Relaxed crystal structures

Pt2CuIn (P4/mmm), relaxed in r2SCAN:
{"group": "P4/mmm", "cell": {"a": 2.966, "c": 6.979}, "sites": [["In", "1a", 0, 0, 0], ["Cu", "1b", 0, 0, 0.5], ["Pt", "2h", 0.5, 0.5, 0.2713]]}

LiPt2In (P4/mmm), relaxed in PBEsol:
{"group": "P4/mmm", "cell": {"a": 4.033, "c": 3.749}, "sites": [["In", "1a", 0, 0, 0], ["Li", "1c", 0.5, 0.5, 0], ["Pt", "2e", 0, 0.5, 0.5]]}

Pd2CuIn (P4/mmm), relaxed in PBEsol:
{"group": "P4/mmm", "cell": {"a": 4.029, "c": 3.682}, "sites": [["In", "1a", 0, 0, 0], ["Cu", "1c", 0.5, 0.5, 0], ["Pd", "2e", 0, 0.5, 0.5]]}

Pd2CuIn (I4/mmm), relaxed in PBEsol:
{"group": "I4/mmm", "cell": {"a": 4.059, "c": 7.251}, "sites": [["In", "2a", 0, 0, 0], ["Cu", "2b", 0, 0, 0.5], ["Pd", "4d", 0, 0.5, 0.25]]}

Pd2AuIn (I4/mmm), relaxed in r2SCAN:
{"group": "I4/mmm", "cell": {"a": 4.181, "c": 15.243}, "sites": [["In", "4e", 0, 0, 0.1265], ["Au", "4e", 0, 0, 0.3759], ["Pd", "4c", 0, 0.5, 0], ["Pd", "4d", 0, 0.5, 0.25]]}
